Relaxed structures: Fm-3m BaO(100) on R-3m AgScO2(01-12)

5 cells of BaO(100) on 4 of AgScO2(01-12), with [031] along [4-1-3-1]; the film is strained by +4.8% and +3.8% in the plane and −2.3% along its normal. The learned potential PET-MAD placed the film on the substrate, for up to three pairs of terminations. DFT then relaxed up to 6 Å on each side of the interface, with the rest of the substrate held and the rest of the film rigid, and the same atoms of each slab alone.

The interface (28 Ag, 35 Ba, 91 O and 28 Sc atoms), relaxed in r2SCAN+rVV10:
182
Lattice="6.3988 6.4604 0 -6.3988 6.4604 0 0 0 50.4" pbc="T T F"
O -3.2 3.623 7.562
O -0.001 3.623 7.562
O 3.198 3.623 7.562
O -0.001 10.083 7.562
Ag -0.001 1.649 8.142
Ag -3.2 8.109 8.142
Ag -0.001 8.11 8.142
Ag 3.198 8.11 8.142
Sc -1.598 4.682 8.152
Sc 1.601 4.682 8.152
Sc -1.598 11.142 8.152
Sc 1.601 11.142 8.152
O -3.199 6.079 8.588
O 0 6.079 8.588
O 3.199 6.079 8.588
O 0 12.54 8.588
O -1.599 4.469 10.166
O 1.6 4.469 10.166
O -1.599 10.929 10.166
O 1.6 10.929 10.166
Ag -1.599 2.486 10.748
Ag 1.601 2.486 10.748
Sc -3.2 5.757 10.671
Sc 0 5.757 10.671
Sc 3.199 5.757 10.671
Ag -1.599 8.946 10.748
Ag 1.601 8.946 10.748
Sc 0 12.217 10.671
O -4.798 6.96 11.283
O -1.599 6.96 11.283
O 1.601 6.96 11.283
O 4.8 6.96 11.283
O -3.199 5.272 12.742
O 0 5.272 12.742
O 3.199 5.272 12.742
O 0 11.732 12.742
Ag -3.199 3.292 13.333
Ag 0 3.292 13.333
Ag 3.199 3.292 13.333
Sc -4.799 6.522 13.333
Sc -1.6 6.522 13.333
Sc 1.6 6.522 13.333
Sc 4.799 6.522 13.333
Ag 0 9.752 13.333
O 0 1.311 13.924
O -3.199 7.772 13.924
O 0 7.772 13.924
O 3.199 7.772 13.924
O -4.799 6.064 15.397
O -1.6 6.064 15.397
O 1.6 6.064 15.397
O 4.799 6.064 15.397
Sc 0 0.854 15.988
Ag -1.6 4.084 15.988
Ag 1.6 4.084 15.988
Sc -3.199 7.314 15.988
Sc 0 7.314 15.988
Sc 3.199 7.314 15.988
Ag -1.6 10.544 15.988
Ag 1.6 10.544 15.988
O -1.6 2.103 16.579
O 1.6 2.103 16.579
O -1.6 8.564 16.579
O 1.6 8.564 16.579
O 0 0.396 18.052
O -3.199 6.856 18.052
O 0 6.856 18.052
O 3.199 6.856 18.052
Sc -1.6 1.646 18.643
Sc 1.6 1.646 18.643
Ag -3.199 4.876 18.643
Ag 0 4.876 18.643
Ag 3.199 4.876 18.643
Sc -1.6 8.106 18.643
Sc 1.6 8.106 18.643
Ag 0 11.336 18.643
O 0 2.896 19.234
O -3.199 9.356 19.234
O 0 9.356 19.234
O 3.199 9.356 19.234
O -4.816 7.618 20.674
O -1.559 7.619 20.7
O 1.626 7.698 20.733
O 4.754 7.682 20.712
Ag 4.732 5.673 21.09
Ag -4.746 5.615 21.188
Ag 1.58 5.705 21.183
Sc -3.189 8.787 21.228
Sc -0.064 2.449 21.259
Ag -1.559 5.631 21.308
Sc 0.056 8.869 21.357
Sc 3.191 8.993 21.426
O 1.61 3.704 21.652
O -1.604 10.164 21.68
O -1.575 3.663 21.923
O 1.573 10.165 21.945
O 0.096 2.049 23.321
Ag 6.347 6.445 23.332
O -3.191 8.574 23.285
O -0.092 8.593 23.517
Sc 1.587 3.451 23.603
O 3.15 8.518 23.552
Sc -1.628 10.022 23.648
Ag -3.155 6.534 23.661
Ag 3.156 6.456 23.691
Ag 0.044 6.529 23.971
Sc -1.497 3.155 24.237
Sc 1.608 9.994 24.264
O 3.129 4.506 24.374
O -3.039 4.609 24.394
O -0.129 11.143 24.424
O 0.099 4.491 24.523
O -1.313 2.455 26.147
O 1.503 9.848 26.294
Ba 0.054 0.068 26.514
Ba -2.153 5.48 26.682
Ba 2.784 7.667 26.727
Ba 1.756 4.166 26.766
Ba -1.008 9.059 26.76
O -3.473 7.864 26.895
O 0.203 6.615 26.971
O 4.169 5.35 27.075
O -6.119 6.544 29.304
Ba 1.616 10.377 29.326
Ba -1.038 2.69 29.361
O 1.439 3.905 29.383
O -2.306 5.097 29.375
Ba -3.704 7.827 29.369
O 2.848 7.969 29.411
O -0.875 9.163 29.374
Ba 4.278 5.205 29.491
Ba 0.295 6.557 29.467
O -1 2.665 32.091
Ba 1.559 3.957 32.091
Ba -2.28 5.249 32.091
O 4.119 5.249 32.091
Ba -6.119 6.541 32.091
O 0.28 6.541 32.091
O -3.56 7.833 32.091
Ba 2.839 7.833 32.091
Ba -1 9.125 32.091
O 1.559 10.418 32.091
Ba -1 2.665 34.785
O 1.559 3.957 34.785
O -2.28 5.249 34.785
Ba 4.119 5.249 34.785
O -6.119 6.541 34.785
Ba 0.28 6.541 34.785
Ba -3.56 7.833 34.785
O 2.839 7.833 34.785
O -1 9.125 34.785
Ba 1.559 10.418 34.785
O -1 2.665 37.479
Ba 1.559 3.957 37.479
Ba -2.28 5.249 37.479
O 4.119 5.249 37.479
Ba -6.119 6.541 37.479
O 0.28 6.541 37.479
O -3.56 7.833 37.479
Ba 2.839 7.833 37.479
Ba -1 9.125 37.479
O 1.559 10.418 37.479
Ba -0.997 2.671 40.193
O 1.542 3.954 40.249
O -2.297 5.246 40.249
Ba 4.122 5.255 40.193
O -6.136 6.538 40.249
Ba 0.283 6.547 40.193
Ba -3.557 7.839 40.193
O 2.822 7.831 40.249
O -1.017 9.123 40.249
Ba 1.562 10.423 40.193
O -1.003 2.647 42.725
O 4.116 5.231 42.725
O 0.277 6.523 42.725
O -3.563 7.815 42.725
O 1.556 10.399 42.725
Ba 1.555 3.958 42.832
Ba -2.285 5.25 42.832
Ba -6.124 6.542 42.832
Ba 2.834 7.834 42.832
Ba -1.005 9.126 42.832

The strained slab of Fm-3m BaO(100) alone (35 Ba and 35 O atoms), relaxed in r2SCAN+rVV10:
70
Lattice="6.3988 6.4604 0 -6.3988 6.4604 0 0 0 30.24" pbc="T T F"
Ba 1.588 4.045 7.097
Ba -2.251 5.34 7.097
Ba -6.093 6.632 7.097
Ba 2.868 7.923 7.097
Ba -0.974 9.219 7.096
O -1.057 2.397 7.211
O 4.066 4.984 7.211
O 0.222 6.265 7.211
O -3.617 7.568 7.21
O 1.502 10.147 7.211
Ba -0.979 2.738 9.733
O 1.571 3.955 9.678
O -2.27 5.248 9.678
Ba 4.138 5.321 9.733
O -6.108 6.539 9.678
Ba 0.3 6.615 9.732
O 2.85 7.83 9.678
Ba -3.539 7.903 9.733
O -0.989 9.123 9.678
Ba 1.579 10.489 9.732
O -0.987 2.685 12.433
Ba 1.573 3.977 12.433
Ba -2.267 5.269 12.433
O 4.132 5.269 12.433
Ba -6.106 6.561 12.433
O 0.293 6.561 12.433
O -3.546 7.853 12.433
Ba 2.852 7.853 12.433
Ba -0.987 9.145 12.433
O 1.573 10.437 12.433
Ba -0.987 2.685 15.126
O 1.573 3.977 15.126
O -2.267 5.269 15.126
Ba 4.132 5.269 15.126
O -6.106 6.561 15.126
Ba 0.293 6.561 15.126
Ba -3.546 7.853 15.126
O 2.852 7.853 15.126
O -0.987 9.145 15.126
Ba 1.573 10.437 15.126
O -0.987 2.685 17.82
Ba 1.573 3.977 17.82
Ba -2.267 5.269 17.82
O 4.132 5.269 17.82
Ba -6.106 6.561 17.82
O 0.293 6.561 17.82
O -3.546 7.853 17.82
Ba 2.852 7.853 17.82
Ba -0.987 9.145 17.82
O 1.573 10.437 17.82
Ba -0.984 2.69 20.534
Ba 4.135 5.274 20.534
Ba 0.296 6.566 20.534
Ba -3.543 7.859 20.534
Ba 1.576 10.443 20.534
O 1.556 3.974 20.591
O -2.284 5.266 20.591
O -6.123 6.558 20.591
O 2.836 7.85 20.591
O -1.004 9.142 20.591
O -0.99 2.666 23.067
O 4.129 5.25 23.067
O 0.29 6.543 23.067
O -3.549 7.835 23.067
O 1.57 10.419 23.067
Ba 1.568 3.977 23.173
Ba -2.271 5.269 23.173
Ba -6.111 6.561 23.173
Ba 2.848 7.853 23.173
Ba -0.992 9.146 23.173
